Relaxed structures: amorphous Mo60Y24Ti16

A learned potential made each cell by melting and quenching, and DFT then relaxed it at 0 K.

A cell of the glass, with its volume free (60 Mo, 16 Ti and 24 Y atoms), relaxed in r2SCAN:
100
Lattice="12.5295 0 0 0 12.5295 0 0 0 12.5295" pbc="T T T"
Mo 9.628 2.174 0.063
Mo 9.475 9.314 0.086
Ti 2.801 0.425 0.165
Mo 6.541 6.137 0.209
Mo 0.094 1.408 0.353
Mo 4.734 2.207 0.678
Y 3.397 10.11 0.665
Mo 6.895 3.599 0.788
Y 12.165 10.42 0.924
Y 0.347 4.76 1.071
Ti 3.907 4.987 1.232
Mo 7.976 11.072 1.175
Mo 7.174 0.995 1.292
Y 9.514 5.231 1.397
Ti 10.13 0.213 1.512
Y 1.823 7.553 1.61
Mo 10.987 7.701 1.822
Ti 7.933 7.992 1.776
Mo 5.032 7.729 1.936
Mo 1.087 0.039 2.208
Ti 2.446 2.387 2.292
Mo 6.125 10.16 2.479
Mo 6.726 5.667 2.676
Mo 9.564 9.895 2.909
Y 11.904 2.553 2.995
Mo 5.276 3.34 3.001
Y 4.316 0.075 3.197
Y 8.558 2.615 3.163
Mo 2.075 4.981 3.491
Mo 1.657 10.535 3.488
Mo 12.331 6.16 3.726
Mo 4.04 9.317 3.698
Mo 12.056 8.941 3.837
Mo 4.442 6.184 3.924
Ti 11.444 11.695 3.899
Mo 9.657 7.175 3.972
Y 8.098 12.127 4.364
Mo 3.45 3.412 4.732
Ti 1.852 8.011 4.681
Y 6.863 8.272 4.678
Mo 10.467 5.015 4.818
Mo 10.658 1.645 5.224
Y 7.704 4.8 5.21
Y 1.293 0.65 5.266
Mo 9.948 9.634 5.385
Y 5.712 2.022 5.739
Mo 2.956 10.571 5.818
Mo 5.59 10.901 5.826
Y 0.376 3.973 5.878
Mo 0.269 10.086 6.13
Mo 2.282 6.02 6.171
Mo 4.198 8.061 6.155
Mo 5.188 5.572 6.344
Ti 11.908 7.291 6.3
Mo 10.67 12.11 6.466
Mo 8.976 7.387 6.661
Mo 7.93 10.564 6.902
Mo 3.18 3.872 7.177
Y 8.61 2.003 7.269
Mo 2.112 8.306 7.523
Ti 6.374 8.16 7.689
Y 3.448 0.8 7.768
Y 10.309 4.82 7.932
Mo 7.265 5.72 7.908
Mo 10.305 9.676 7.883
Mo 4.634 10.15 7.954
Y 12.141 1.913 8.13
Mo 2.113 10.762 8.459
Mo 12.377 11.624 8.541
Ti 0.986 5.776 8.709
Ti 5.656 3.469 8.84
Ti 0.036 8.847 8.845
Y 4.015 6.249 8.932
Mo 9.756 7.463 8.945
Mo 9.633 12.132 8.873
Y 6.506 0.038 8.975
Mo 2.566 3.436 9.506
Y 7.767 9.747 9.858
Mo 9.374 1.829 10.114
Mo 6.555 6.933 10.199
Mo 4.654 9.044 10.171
Mo 1.527 0.972 10.314
Mo 10.769 10.288 10.525
Mo 3.843 11.537 10.459
Mo 4.289 1.612 10.617
Mo 2.107 8.208 10.602
Y 8.399 4.527 10.675
Y 12.025 3.624 10.837
Mo 11.557 0.363 10.923
Ti 1.141 10.821 10.895
Mo 6.884 2.002 11.222
Mo 4.927 4.342 11.283
Mo 2.143 5.638 11.279
Y 11.843 7.303 11.41
Mo 8.696 7.303 11.494
Ti 8.802 12.142 11.507
Mo 4.165 7.204 11.946
Mo 2.355 3.079 12.072
Ti 5.754 12.139 12.209
Ti 6.323 9.047 12.376

A cell of the glass, with its volume free (60 Mo, 16 Ti and 24 Y atoms), relaxed in r2SCAN:
100
Lattice="12.5449 0 0 0 12.5449 0 0 0 12.5449" pbc="T T T"
Ti 8.363 1.729 0.11
Y 6.12 9.649 0.2
Mo 6.657 6.732 0.34
Mo 7.432 4.235 0.41
Ti 1.529 1.277 0.476
Ti 4.619 4.533 0.527
Mo 11.026 10.675 0.626
Mo 3.563 11.49 0.578
Ti 1.538 7.769 0.763
Ti 9.185 6.3 1.189
Mo 4.019 1.82 1.363
Mo 11.461 8.104 1.43
Mo 11.799 5.125 1.485
Mo 1.189 10.097 1.605
Mo 11.752 2.22 1.744
Mo 1.83 3.837 1.736
Mo 3.911 6.431 2.006
Ti 0.16 12.292 2.133
Mo 6.231 2.794 2.246
Y 8.657 9.074 2.44
Y 6.187 12.225 2.442
Y 9.581 0.236 2.655
Mo 6.374 5.998 2.707
Y 4.046 9.355 2.742
Mo 3.093 12.512 2.834
Y 9.024 3.657 2.943
Mo 1.253 6.069 2.944
Mo 3.955 4.239 3.212
Mo 11.442 10.444 3.407
Mo 1.678 1.937 3.476
Mo 10.865 6.426 3.456
Mo 0.595 8.378 3.559
Ti 12.146 3.679 3.919
Mo 8.437 6.486 4.138
Ti 4.628 1.906 4.249
Ti 12.06 0.773 4.674
Mo 7.276 1.516 4.718
Y 1.662 10.917 4.805
Mo 10.579 8.726 4.919
Mo 2.088 4.065 4.983
Y 3.184 6.997 4.976
Y 8.068 11.24 5.093
Y 6.403 4.346 5.302
Ti 4.752 11.888 5.351
Mo 9.737 1.731 5.536
Mo 9.868 4.378 5.543
Y 6.423 8.278 5.493
Mo 2.573 1.138 6.022
Y 0.042 6.102 6.007
Mo 10.938 11.47 6.037
Mo 9.684 6.894 6.213
Mo 0.293 2.672 6.358
Mo 3.715 3.326 6.742
Mo 5.666 1.355 6.77
Y 0.103 9.233 7.176
Mo 0.619 12.107 7.206
Ti 8.224 2.457 7.537
Y 3.602 9.622 7.46
Mo 8.264 12.45 7.601
Ti 10.859 1.045 7.699
Mo 10.837 3.869 7.705
Y 8.939 9.517 7.733
Y 4.407 6.064 7.792
Mo 6.158 11.13 7.813
Y 8.13 5.617 8.077
Mo 3.603 12.439 8.163
Mo 6.004 3.558 8.52
Y 1.208 4.429 8.748
Mo 3.715 2.291 9.011
Y 10.988 7.36 9.06
Ti 6.185 0.987 9.497
Mo 1.842 10.87 9.612
Y 0.825 1.276 9.664
Y 6.23 8.255 9.7
Y 11.149 11.238 9.774
Y 1.858 7.591 9.861
Mo 8.82 0.496 10.047
Mo 10.914 4.787 9.998
Mo 7.346 11.042 10.129
Mo 10.57 2.251 10.206
Mo 3.881 4.762 10.196
Ti 8.199 3.322 10.274
Mo 4.636 10.913 10.306
Mo 6.255 5.281 10.607
Ti 3.595 0.609 11.042
Mo 8.756 5.885 11.071
Mo 5.624 2.718 11.505
Mo 2.639 3.094 11.563
Y 9.266 8.788 11.58
Mo 0.005 9.134 11.58
Ti 4.193 7 11.832
Mo 3.109 9.446 11.848
Mo 0.938 11.511 11.823
Mo 0.061 3.489 11.924
Mo 11.631 6.46 11.869
Mo 6.16 0.134 12.048
Mo 1.889 5.47 12.231
Mo 11.249 0.761 12.323
Mo 10.084 3.798 12.505
Mo 8.643 11.67 12.473

A cell of the glass, with its volume free (60 Mo, 16 Ti and 24 Y atoms), relaxed in r2SCAN:
100
Lattice="12.5533 0 0 0 12.5533 0 0 0 12.5533" pbc="T T T"
Mo 7.878 0.398 0.242
Y 10.632 7.084 0.179
Ti 5.153 1.548 0.359
Mo 5.719 4.302 0.496
Ti 3.292 7.736 0.483
Mo 5.953 6.777 0.627
Mo 9.659 2.298 0.737
Ti 8.404 4.973 0.771
Mo 10.682 12.298 1.036
Ti 0.708 9.087 1.112
Ti 5.733 9.674 1.144
Mo 11.236 4.295 1.298
Mo 2.359 1.428 1.531
Mo 8.509 10.444 1.813
Mo 3.873 11.776 1.756
Mo 7.081 2.536 1.909
Mo 1.347 3.727 1.944
Mo 3.582 5.559 1.853
Mo 10.812 9.426 2.082
Mo 6.446 12.364 2.091
Mo 7.769 8.037 2.254
Y 0.631 6.558 2.536
Y 0.875 11.587 2.482
Mo 3.011 9.12 2.584
Ti 11.786 1.633 2.677
Mo 4.167 3.315 2.796
Mo 8.861 0.561 3.023
Mo 4.998 7.752 3.049
Mo 9.309 3.256 3.189
Y 6.822 5.109 3.417
Mo 4.351 0.936 3.521
Y 9.979 6.512 3.61
Mo 10.691 11.603 3.756
Mo 11.82 3.932 3.926
Mo 1.817 1.764 4.06
Mo 8.852 9.732 4.325
Y 5.92 10.731 4.298
Ti 2.071 4.553 4.456
Mo 4.525 5.743 4.62
Mo 7.202 7.845 4.7
Ti 2.616 7.454 4.818
Y 12.317 9.224 4.881
Y 6.986 1.961 4.989
Y 2.749 10.916 4.96
Mo 0.05 0.011 5.144
Ti 10.32 1.473 5.242
Mo 0.366 2.771 5.792
Mo 8.302 11.908 5.782
Mo 4.769 8.361 5.966
Y 4.183 3.089 6.126
Y 9.599 4.189 6.255
Y 0.217 5.894 6.587
Y 9.515 8.184 6.839
Y 6.766 5.9 6.944
Mo 3.361 5.985 6.944
Mo 6.802 9.548 6.976
Y 2.353 0.623 7.074
Y 10.766 11.503 7.082
Ti 5.858 12.551 7.249
Mo 4.144 10.481 7.474
Mo 8.474 1.084 7.672
Mo 2.442 8.642 7.731
Mo 0.881 10.616 7.713
Mo 12.045 8.627 8.095
Y 11.571 2.344 8.399
Ti 6.402 2.78 8.438
Mo 8.226 11.122 8.539
Ti 5.16 7.788 8.651
Mo 4.684 4.992 8.872
Mo 2.227 6.628 9.111
Y 2.17 3.571 9.205
Mo 8.792 3.115 9.28
Mo 4.432 0.7 9.404
Y 10.687 6.118 9.42
Mo 7.795 8.604 9.365
Ti 5.732 10.607 9.427
Ti 2.578 11.175 9.747
Mo 12.018 11.299 9.68
Mo 1.18 0.63 9.769
Mo 10.15 9.452 9.843
Mo 6.833 0.562 10.112
Y 7.287 5.657 10.386
Mo 3.583 8.934 10.361
Y 9.875 0.48 10.594
Mo 4.892 3.103 10.645
Y 0.644 8.777 10.711
Mo 4.074 6.032 11.076
Mo 5.814 8.543 11.266
Mo 10.131 3.912 11.365
Mo 2.965 0.896 11.541
Mo 7.469 2.768 11.493
Ti 7.819 10.706 11.467
Mo 5.069 11.557 11.745
Y 0.979 5.546 11.833
Y 0.054 2.186 12.07
Ti 0.557 11.719 12.05
Mo 8.155 8.271 12.171
Mo 10.625 10.239 12.257
Mo 3.151 3.523 12.479
Mo 2.885 10.342 12.478

A cell of the glass, with its volume free (60 Mo, 16 Ti and 24 Y atoms), relaxed in r2SCAN:
100
Lattice="12.5308 0 0 0 12.5308 0 0 0 12.5308" pbc="T T T"
Y 0.113 10.538 0.209
Mo 9.868 0.032 0.42
Mo 7.411 0.704 0.372
Ti 2.307 6.429 0.786
Mo 1.923 2.111 0.865
Mo 4.355 5.2 0.926
Ti 9.822 6.801 1.037
Mo 8.383 3.007 1.083
Y 4.824 11.954 1.062
Mo 0.025 7.832 1.323
Mo 12.072 5.46 1.464
Ti 11.384 2.852 1.603
Mo 12.02 0.342 1.93
Mo 6.706 7.043 2.141
Y 9.985 9.812 2.067
Mo 1.658 4.224 2.246
Mo 6.67 9.467 2.235
Mo 6.312 4.397 2.305
Y 3.448 8.814 2.372
Mo 3.823 2.861 2.455
Mo 6.177 1.629 2.57
Ti 7.707 11.876 2.649
Mo 9.451 1.421 2.666
Mo 9.268 4.732 2.754
Y 2.386 12.313 2.834
Ti 3.981 5.858 3.435
Mo 1.28 6.534 3.462
Mo 11.07 7.095 3.567
Ti 0.551 1.996 3.71
Mo 8.524 7.745 3.815
Mo 5.448 11.17 3.881
Y 0.664 9.546 4.027
Mo 11.97 4.404 4.114
Ti 7.668 3.014 4.324
Mo 5.146 3.835 4.532
Y 10.937 12.094 4.682
Ti 6.968 5.727 4.758
Mo 7.808 0.377 4.915
Mo 8.006 10.224 4.936
Ti 10.285 2.564 5.005
Y 5.539 8.372 4.961
Mo 9.793 5.637 5.195
Mo 3.42 10.633 5.221
Y 4.479 1.164 5.278
Mo 2.706 7.444 5.342
Y 2.171 4.064 5.548
Mo 1.48 12.373 5.636
Mo 0.13 6.653 5.97
Y 10.637 8.886 6.144
Mo 12.416 1.992 6.318
Mo 4.348 5.788 6.527
Mo 8.733 4.119 6.779
Mo 7.571 1.755 6.932
Mo 5.871 3.764 6.935
Mo 11.659 4.329 6.909
Mo 7.744 8.751 6.994
Y 6.021 11.34 7.052
Mo 6.83 6.339 7.325
Y 1.48 9.357 7.367
Y 9.295 11.466 7.633
Mo 12.39 11.959 7.564
Ti 2.081 1.457 7.693
Mo 9.57 6.406 7.821
Mo 1.946 6.252 7.876
Mo 3.18 11.747 7.932
Ti 10.086 1.977 8.075
Y 4.656 8.533 8.148
Mo 11.954 7.113 8.442
Ti 4.871 1.455 8.526
Mo 3.578 3.473 8.537
Mo 1.154 4.06 8.912
Mo 12.33 1.875 9.24
Mo 9.52 8.762 9.208
Mo 10.831 4.382 9.36
Mo 11.84 9.892 9.384
Y 7.646 3.953 9.463
Mo 7.22 7.337 9.619
Mo 1.257 11.816 9.731
Mo 7.191 9.839 9.806
Y 7.705 0.428 10.014
Y 4.289 5.782 9.993
Ti 11.027 12.333 10.095
Ti 2.411 1.785 10.439
Y 4.684 11.517 10.436
Mo 9.643 6.473 10.576
Y 2.109 8.971 10.743
Y 0.288 6.228 11.023
Ti 10.104 2.241 11.19
Mo 9.632 10.534 11.259
Mo 0.069 3.451 11.575
Mo 11.066 8.425 11.554
Mo 2.454 4.077 11.79
Mo 12.524 0.933 11.976
Y 5.065 2.496 11.979
Y 5.216 8.264 12.105
Ti 8.205 8.399 12.103
Mo 2.246 12.319 12.105
Mo 10.13 4.541 12.192
Y 7.184 5.432 12.231
Mo 7.361 10.798 12.491

A cell of the glass, with its volume free (60 Mo, 16 Ti and 24 Y atoms), relaxed in r2SCAN:
100
Lattice="12.5526 0 0 0 12.5526 0 0 0 12.5526" pbc="T T T"
Y 2.967 8.321 0.026
Mo 5.388 6.112 0.076
Mo 8.421 7.071 0.244
Y 2.961 1.811 0.45
Mo 6.24 8.613 0.395
Mo 4.779 11.367 0.472
Y 10.436 2.419 0.654
Y 2.569 4.965 0.946
Ti 9.184 9.557 0.877
Mo 11.138 7.491 1.153
Mo 8.988 12.48 1.255
Mo 11.249 11.499 1.364
Mo 12.276 4.834 1.53
Ti 6.876 1.286 1.606
Ti 5.31 3.69 1.699
Mo 9.642 5.286 1.982
Mo 6.822 11.108 2.075
Mo 7.051 5.974 2.339
Ti 4.561 6.752 2.375
Y 1.679 10.804 2.406
Y 0.551 1.582 2.55
Mo 4.524 9.594 2.616
Y 1.315 7.396 2.75
Mo 7.039 8.555 2.844
Mo 11.489 9.476 2.907
Y 4.234 0.296 3.048
Mo 7.973 3.316 3.102
Ti 9.425 7.832 3.279
Mo 10.073 0.958 3.352
Mo 3.219 3.638 3.354
Mo 10.887 3.564 3.501
Ti 9.133 10.733 3.663
Mo 11.424 6.328 3.914
Mo 7.546 0.503 4.239
Mo 5.637 2.496 4.18
Mo 0.756 4.412 4.297
Mo 11.754 11.69 4.289
Mo 5.78 5.013 4.426
Mo 6.189 10.672 4.493
Mo 3.328 5.899 4.628
Ti 8.675 5.417 4.72
Mo 3.427 8.357 4.752
Ti 2.497 2.287 5.084
Mo 5.873 7.551 5.076
Mo 3.485 10.729 5.139
Mo 1.6 12.257 5.276
Mo 9.422 2.617 5.4
Ti 0.696 9.77 5.352
Mo 12.129 1.853 5.489
Ti 8.118 8.676 5.649
Mo 10.513 9.648 5.847
Mo 9.871 12.509 6.027
Mo 7.1 3.241 6.129
Mo 11.263 4.536 6.124
Mo 10.303 6.922 6.146
Y 0.884 6.879 6.289
Y 5 0.533 6.488
Mo 7.758 11.189 6.472
Mo 7.206 6.051 6.848
Mo 5.345 9.976 6.824
Y 4.435 4.102 6.988
Mo 1.452 1.232 7.267
Ti 11.988 11.748 7.4
Mo 8.338 1.394 7.547
Mo 9.061 4.426 7.619
Y 3.995 7.437 7.555
Y 1.178 3.981 7.736
Mo 11.107 2.297 7.769
Mo 11.684 8.855 7.932
Mo 7.004 8.811 8.079
Y 2.263 10.785 8.055
Mo 9.131 7.517 8.294
Ti 9.517 10.274 8.444
Ti 11.241 5.664 8.932
Mo 9.971 0.247 9.181
Y 6.797 3.126 9.333
Y 6.754 11.932 9.264
Mo 0.278 0.833 9.421
Y 3.453 1.572 9.619
Y 1.002 7.945 9.776
Y 6.277 6.42 9.883
Ti 9.984 2.891 10.032
Mo 11.915 10.638 9.966
Mo 8.998 5.839 10.201
Y 4.851 9.56 10.246
Y 3.03 5.446 10.261
Ti 7.931 8.937 10.672
Ti 10.561 8.137 10.837
Y 0.401 3.305 11.102
Mo 8.262 1.046 11.217
Mo 9.557 10.997 11.193
Mo 11.414 0.181 11.475
Mo 4.813 3.698 11.606
Y 1.856 11.562 11.647
Mo 5.642 1.402 11.851
Mo 10.595 5.254 11.87
Mo 0.248 6.497 12.108
Mo 7.111 11.262 12.113
Y 7.754 3.984 12.409
Mo 12.157 9.577 12.396

A cell of the glass, with its volume free (60 Mo, 16 Ti and 24 Y atoms), relaxed in r2SCAN:
100
Lattice="12.532 0 0 0 12.532 0 0 0 12.532" pbc="T T T"
Y 0.007 10.156 0.148
Y 5.805 12.529 0.21
Y 9.677 12.218 0.41
Mo 3.622 7.208 0.572
Y 9.905 6.461 0.996
Y 10.222 2.875 1.163
Ti 2.541 11.903 1.245
Mo 1.056 2.151 1.317
Mo 6.409 7.26 1.52
Y 5.125 9.854 1.517
Mo 0.066 4.645 1.619
Ti 7.251 4.823 1.552
Mo 7.325 2.175 1.654
Mo 3.936 2.005 1.852
Mo 12.383 0.217 2.003
Ti 4.441 5.161 1.963
Mo 2.026 8.855 1.955
Mo 1.883 6.12 2.624
Ti 7.666 12.288 2.686
Mo 7.892 9.568 2.951
Y 10.754 9.577 2.956
Mo 4.989 0.221 3.245
Mo 2.308 3.543 3.236
Mo 0.824 10.713 3.238
Mo 9.973 0.84 3.417
Mo 5.677 3.348 3.362
Mo 8.481 7.18 3.406
Ti 11.783 6.033 3.452
Ti 3.893 7.639 3.507
Mo 2.163 0.791 3.703
Mo 3.377 10.567 3.812
Y 12.069 2.879 4.047
Mo 6.158 5.845 4.035
Y 8.86 4.205 4.211
Mo 6.128 8.49 4.377
Mo 12.049 12.433 4.723
Ti 6.204 11.027 4.802
Mo 3.561 5.218 4.866
Mo 9.148 11.601 4.891
Y 1.036 8.248 4.959
Mo 4.091 2.577 5.141
Mo 10.556 7.307 5.144
Y 7.023 1.385 5.374
Mo 8.716 9.244 5.516
Mo 3.999 0.083 5.721
Mo 1.245 5.319 5.828
Mo 1.534 11.422 5.849
Mo 3.789 9.835 6.122
Ti 11.324 10.359 6.136
Mo 4.846 7.071 6.265
Mo 5.996 4.349 6.367
Y 1.535 2.168 6.515
Y 8.031 6.575 6.548
Y 10.239 1.381 6.705
Ti 6.266 9.242 6.934
Mo 2.51 6.903 7.247
Mo 8.048 3.544 7.345
Y 11.114 4.883 7.27
Mo 8.356 11.434 7.314
Mo 11.106 7.989 7.4
Mo 3.657 4.421 7.634
Mo 4.666 1.888 7.734
Mo 1.042 9.707 7.665
Ti 5.69 11.779 7.722
Ti 0.132 12.368 8.153
Ti 2.939 12.133 8.308
Mo 7.592 1.182 8.492
Mo 1.351 4.596 8.776
Y 3.827 9.083 8.811
Mo 11.969 2.179 8.943
Mo 5.385 6.271 8.853
Mo 0.599 7.136 8.884
Mo 7.794 5.451 9.244
Y 7.716 8.747 9.172
Mo 2.146 2.085 9.397
Y 10.717 10.248 9.482
Ti 9.386 3.108 9.577
Ti 6.41 3.392 9.599
Mo 9.905 0.59 9.798
Mo 3.905 3.786 10.017
Mo 1.165 9.628 10.016
Mo 5.139 1.049 10.057
Ti 2.959 6.535 10.148
Mo 7.706 11.804 10.114
Y 10.304 6.79 10.159
Mo 5.442 10.73 10.436
Y 12.035 3.9 11.106
Mo 3.051 11.749 11.054
Mo 5.373 8.212 11.232
Y 0.188 0.476 11.314
Mo 7.849 1.751 11.454
Mo 5.31 5.514 11.641
Mo 7.509 6.706 11.618
Mo 8.072 4.235 11.674
Mo 3.065 1.528 11.842
Mo 2.96 9.283 11.815
Y 0.605 7.061 12.25
Ti 5.49 3.049 12.406
Y 2.509 4.313 12.445
Y 8.175 9.459 12.377
